Relaxed surfaces of HfSnO4 (P2/c)

Miller indices refer to the conventional cell with roughly a = 4.8 Å, b = 5.7 Å, c = 5.2 Å, beta = 90.8°. A slab's termination, or an adsorbate's site, needn't be the most stable one. Unless it was free, the lattice is the bulk crystal's, which may come from another functional.

A (211) slab (12 Hf, 48 O and 12 Sn atoms), relaxed in r2SCAN:
72
Lattice="7.7688 0 0 -0.6501 9.1777 0 0 0 26.9179" pbc="T T F"
O -0.037 3.147 7.363
O -0.26 7.064 7.483
Hf -0.34 4.952 7.954
O 2.64 0.669 8.103
O 5.444 1.628 8.07
O 5.311 5.758 8.237
Sn 0.942 8.304 8.442
Sn 5.639 7.654 8.743
O 7.576 0.009 8.83
O 1.35 5.203 8.828
Hf 7.153 2.062 8.96
Hf 4.056 1.44 9.393
O 3.951 8.395 9.457
O 6.696 4.001 9.554
O 3.721 3.462 9.731
O 1.267 7.603 10.237
O 1.099 2.439 10.279
Sn 5.083 4.913 10.259
Sn 1.95 4.329 10.502
O 6.169 6.754 10.47
O 5.816 1.568 10.625
O 3.383 5.841 10.88
O 3.165 0.666 11.218
Hf 3.093 7.844 11.338
O 0.504 5.229 11.666
Hf -0.096 7.256 11.782
O 0.223 0.09 11.878
Sn 1.608 1.605 12.13
O 5.52 4.362 12.16
O 2.556 3.443 12.33
Sn 6.222 1.022 12.512
O 4.677 8.326 12.49
O 1.717 7.489 12.839
O -0.143 2.494 12.915
Hf 7.339 4.466 13.327
O 6.736 6.553 13.431
O 4.687 1.934 13.487
Hf 4.084 4.021 13.59
O 3.797 5.993 14.003
O 1.938 0.998 14.079
O 6.746 0.161 14.428
Sn 5.201 7.465 14.406
O 1.098 5.044 14.588
O 5.903 4.125 14.758
Sn 2.046 6.881 14.788
O 3.431 8.397 15.04
Hf 3.75 1.231 15.136
O 3.15 3.258 15.252
Hf 0.561 0.643 15.58
O 0.489 7.821 15.7
O 0.271 2.646 16.038
O 5.607 6.919 16.293
O 5.254 1.733 16.448
Sn 1.705 4.158 16.416
O 2.555 6.047 16.638
O 2.388 0.883 16.681
Sn 6.34 3.574 16.659
O -0.067 5.025 17.187
O 4.727 4.486 17.364
O 7.472 0.092 17.461
Hf -0.402 7.046 17.525
Hf 4.27 6.425 17.957
O 2.304 3.283 18.089
O 3.847 8.478 18.088
Sn 5.784 0.833 18.175
Sn 2.712 0.183 18.476
O 6.112 2.729 18.681
O 5.979 6.859 18.848
O 1.014 7.818 18.815
Hf 3.994 3.534 18.964
O 3.914 1.423 19.435
O 3.691 5.34 19.555

A (121) slab (10 Hf, 40 O and 10 Sn atoms), relaxed in r2SCAN:
60
Lattice="7.1906 0 0 -0.5687 9.0755 0 0 0 26.7045" pbc="T T F"
O 5.432 8.22 7.498
O 1.943 7.944 7.743
O 3.762 1.454 7.858
O 0.87 1.412 8.097
Sn 0.087 8.534 8.087
Hf 3.692 8.728 8.434
Hf 2.419 2.106 9.133
O 4.016 3.412 9.706
O 2.103 5.428 9.717
O 5.702 0.819 9.801
O -0.1 7.698 9.934
Sn 5.951 2.795 9.96
O 6.052 4.914 9.965
O 2.884 0.455 10.106
O 4.275 7.382 10.075
O 0.751 2.875 10.346
Sn 4.014 5.41 10.258
Hf 0.529 5.914 10.773
Hf 5.641 8.514 11.283
O 5.852 2.738 11.992
O 1.815 7.147 12.004
Sn 2.605 0.086 12.075
O 0.586 0.577 12.061
O 3.8 4.989 12.206
O 2.716 2.185 12.347
O 6.176 6.778 12.259
O 0.944 4.687 12.425
Sn 0.698 2.667 12.468
O 4.072 9.06 12.523
Hf 4.284 3.223 13.201
Hf 2.338 5.852 13.504
O 2.55 0.015 14.182
Sn 5.924 6.408 14.237
O 5.678 4.389 14.28
O 0.446 2.298 14.446
O 3.906 6.89 14.358
O 2.822 4.086 14.498
O 6.036 8.498 14.643
Sn 4.017 8.989 14.63
O 4.807 1.929 14.701
O 0.77 6.338 14.712
Hf 0.981 0.562 15.421
Hf 6.093 3.162 15.931
Sn 2.607 3.666 16.447
O 5.871 6.2 16.359
O 2.347 1.694 16.629
O 3.738 8.621 16.598
O 0.57 4.162 16.739
Sn 0.671 6.28 16.745
O 6.722 1.377 16.771
O 0.92 8.257 16.904
O 4.519 3.648 16.988
O 2.606 5.663 16.999
Hf 4.203 6.969 17.571
Hf 2.93 0.347 18.27
Sn 6.535 0.542 18.618
O 5.752 7.664 18.607
O 2.86 7.621 18.846
O 4.679 1.131 18.961
O 1.19 0.856 19.206

A (131) slab (14 Hf, 56 O and 14 Sn atoms), relaxed in r2SCAN:
84
Lattice="7.1906 0 0 2.7423 12.0056 0 0 0 28.5266" pbc="T T F"
O 5.961 0.315 7.545
O 2.469 0.007 7.739
Sn 0.612 0.529 8.187
O 3.723 2.533 8.309
Hf 4.22 0.659 8.55
O 0.82 2.45 8.57
O 5.432 9.04 9.235
O 2.009 8.777 9.382
Hf 2.395 2.928 9.702
Sn 7.315 9.176 9.808
O 3.203 11.385 9.854
O 7.494 11.133 9.993
O 5.705 1.527 10.095
O 2.853 1.126 10.342
Hf 3.722 9.425 10.279
O 4.02 4.036 10.515
Sn 5.967 3.42 10.611
O 2.108 5.998 10.836
O 6.045 5.489 10.98
O 7.947 3.468 11.053
Hf 8.938 11.928 11.338
Sn 4.008 5.884 11.405
O 7.11 8.16 11.508
O 4.261 7.852 11.592
O 5.117 10.345 11.752
O 2.302 10.015 11.93
Hf 7.731 6.237 11.996
Sn 2.604 0.307 12.183
O 0.592 0.838 12.305
O 5.86 2.951 12.596
O 4.629 0.196 12.66
O 2.703 2.333 12.853
Hf 5.661 8.755 12.987
Sn 0.7 2.799 13.08
O 3.794 5.108 13.23
O 8.134 4.784 13.416
O 1.832 7.271 13.394
O 6.172 6.842 13.575
Sn 9.261 9.258 13.805
Hf 4.273 3.168 13.855
O 7.228 9.695 13.938
O 4.088 9.054 14.269
O 5.276 11.871 14.257
O 9.327 11.229 14.589
Hf 2.349 5.75 14.671
Sn 7.294 11.666 14.722
O 7.64 2.076 14.952
O 4.789 1.648 15.133
O 5.679 4.135 15.11
O 2.828 3.811 15.296
Sn 5.922 6.12 15.447
Hf 0.961 0.163 15.54
O 3.919 6.586 15.674
O 7.952 5.967 15.931
O 1.993 8.723 15.866
O 6.03 8.081 16.222
Sn 4.017 8.611 16.344
Hf 6.081 2.682 16.53
O 7.062 10.909 16.597
O 4.248 10.579 16.774
O 2.361 1.066 16.935
O 6.703 0.759 17.019
Sn 2.613 3.035 17.122
Hf 7.616 8.997 17.188
O 7.767 3.429 17.547
O 5.866 5.45 17.474
O 4.514 2.92 17.691
Sn 7.845 5.499 17.915
O 2.602 4.883 18.011
O 3.769 7.792 18.185
Hf 5.643 11.499 18.248
O 8.108 7.391 18.431
O 9.061 9.792 18.534
O 6.161 9.539 18.672
Sn 9.24 11.748 18.718
Hf 4.227 5.991 18.825
O 4.613 0.142 19.145
O 3.932 11.884 19.291
O 5.801 6.469 19.957
Hf 2.402 8.259 19.976
O 2.899 6.385 20.218
Sn 6.01 8.39 20.34
O 4.153 8.912 20.787
O 7.852 8.604 20.982

A (120) slab (10 Hf, 40 O and 10 Sn atoms), relaxed in r2SCAN:
60
Lattice="5.2351 0 0 0.1877 11.233 0 0 0 27.3894" pbc="T T F"
O 0.057 0.442 7.505
O 4.82 3.362 7.744
Hf 0.993 2.093 8.062
O 2.093 4.074 8.633
O 2.553 9.852 8.572
O 2.899 1.568 8.686
Sn 4.05 11.059 8.694
O 2.808 7.159 9.145
Sn 1.39 5.799 9.376
Hf 3.812 3.348 9.465
O 0.302 2.015 9.907
O 4.828 5.064 9.941
O 0.382 7.545 9.879
Hf 1.66 9.157 10.212
O 5.136 10.334 10.171
Sn 3.979 6.775 10.811
O 2.524 11.043 11.089
O 2.321 5.52 11.165
O 3.048 2.689 11.321
O 3.22 8.537 11.394
Sn 1.372 1.54 11.624
Hf 4.197 10.233 12.141
O 0.674 9.137 12.317
O 0.465 3.316 12.429
O 4.9 0.812 12.504
O 4.919 6.229 12.55
Hf 1.384 5.059 12.921
Sn 3.96 2.552 13.256
O 2.249 1.412 13.52
O 3.133 4.348 13.719
O 2.29 6.885 13.67
O 3.174 9.821 13.869
Sn 1.463 8.681 14.134
Hf 4.039 6.174 14.468
O 0.504 5.004 14.839
O 0.523 10.421 14.886
O 4.958 7.917 14.961
O 4.749 2.096 15.072
Hf 1.226 1 15.248
Sn 4.051 9.693 15.765
O 2.202 2.696 15.995
O 2.375 8.544 16.068
O 3.101 5.713 16.224
O 2.899 0.19 16.301
Sn 1.444 4.458 16.579
O 0.287 0.899 17.218
Hf 3.763 2.076 17.177
O 0.595 6.169 17.448
O 5.041 3.688 17.511
O 5.12 9.218 17.482
Hf 1.611 7.885 17.925
Sn 4.032 5.434 18.014
O 2.615 4.074 18.244
Sn 1.373 0.174 18.695
O 2.523 9.665 18.703
O 2.87 1.381 18.818
O 3.33 7.159 18.757
Hf 4.43 9.14 19.328
O 0.603 7.871 19.645
O 5.366 10.791 19.885

A (12-1) slab (10 Hf, 40 O and 10 Sn atoms), relaxed in r2SCAN:
60
Lattice="7.0527 0 0 0.5798 9.1824 0 0 0 26.8193" pbc="T T F"
O 0.937 7.625 7.585
O 4.43 7.494 7.766
O 5.593 0.813 8.058
O 2.38 0.93 8.444
Hf 6.227 8.025 8.454
Sn 2.655 8.08 8.467
Sn 4.278 1.49 9.343
Hf 0.951 1.877 9.841
O 4.666 4.627 9.816
O 1.247 9.026 9.916
O 2.88 2.7 10.035
O 0.809 4.055 9.989
O 2.517 6.712 10.063
O 6.659 6.891 10.142
O 4.757 8.811 10.123
O 5.965 2.032 10.433
Hf 2.826 4.728 10.48
Sn 6.293 5.035 10.882
Sn 1.153 7.673 11.402
O 1.052 1.785 11.894
O 4.911 6.203 12.135
Hf 4.778 8.236 12.057
O 0.792 5.828 12.237
O 6.762 8.826 12.282
O 4.074 1.224 12.378
O 3.01 4.125 12.363
Hf 6.067 1.756 12.536
O 5.906 3.811 12.529
O 2.765 8.179 12.565
Sn 2.55 2.278 13.181
Sn 4.503 4.898 13.639
O 1.146 3.365 14.29
Hf 0.986 5.42 14.283
O 4.867 8.18 14.254
O 2.978 5.952 14.441
O 4.043 3.052 14.456
O 0.871 7.532 14.537
O 6.261 1.349 14.582
O 2.142 0.973 14.685
Hf 2.854 8.123 14.763
O 6.001 5.391 14.925
Sn 6.479 8.686 15.417
Sn 0.76 2.141 15.937
Hf 4.227 2.449 16.339
O 1.087 5.144 16.386
O 0.394 0.285 16.677
O 2.876 7.548 16.696
O 4.536 0.464 16.756
O 6.244 3.122 16.83
O 4.172 4.476 16.784
O 6.385 7.333 16.903
O 2.387 2.55 17.004
Hf 6.102 5.299 16.979
Sn 2.774 5.687 17.477
O 4.673 6.246 18.376
Hf 1.406 8.333 18.366
Sn 4.977 8.279 18.352
O 1.46 6.364 18.761
O 3.202 8.864 19.054
O 6.696 8.734 19.234

A (012) slab (10 Hf, 40 O and 10 Sn atoms), relaxed in r2SCAN:
60
Lattice="4.8287 0 0 -0.1018 12.6169 0 0 0 26.7039" pbc="T T F"
O 1.231 12.311 7.537
O 4.247 2.789 7.802
O 1.046 5.249 7.845
O 3.631 7.953 8.284
Hf 0.194 1.074 8.352
Sn 2.283 6.602 8.425
O 1.127 9.592 8.712
Sn 2.1 11.245 9.007
Hf 0.056 4.068 9.183
O 3.427 0.32 9.256
O 1.34 2.339 9.367
O 3.358 5.405 9.661
Hf 4.674 8.639 9.906
O 1.154 7.058 10.016
O 3.576 10.449 10.206
O 1.01 12.394 10.345
Sn 2.445 1.431 10.749
O 3.827 2.869 10.771
O 1.037 4.457 11.071
Sn 2.312 5.976 11.431
O 3.38 7.807 11.42
O 0.932 9.646 11.549
Hf 4.655 11.392 11.764
O 3.416 0.286 12.139
O 1.273 1.822 12.369
Hf 4.779 3.369 12.52
O 3.625 5.159 12.713
O 1.207 6.989 12.846
Sn 2.271 8.802 12.83
O 3.58 10.332 13.23
O 0.943 11.85 13.474
Sn 2.354 0.764 13.873
O 3.418 2.577 13.857
O 1 4.406 13.991
Hf 4.674 6.196 14.184
O 3.352 7.744 14.334
O 1.209 9.28 14.565
Hf 4.698 10.791 14.94
O 3.592 12.537 15.155
O 1.245 1.759 15.284
Sn 2.313 3.59 15.273
O 3.588 5.108 15.633
O 0.799 6.696 15.933
Sn 2.18 8.135 15.955
O 3.513 9.788 16.359
O 0.947 11.734 16.498
O 3.471 2.508 16.688
Hf 4.78 0.926 16.798
O 1.267 4.161 17.043
O 3.285 7.226 17.337
O 1.198 9.245 17.448
Hf 4.569 5.497 17.521
Sn 2.423 10.937 17.697
O 3.396 12.591 17.992
Sn 2.342 2.964 18.279
O 0.995 1.612 18.42
Hf 4.432 8.491 18.352
O 3.579 4.316 18.859
O 0.379 6.776 18.902
O 3.292 9.871 19.167
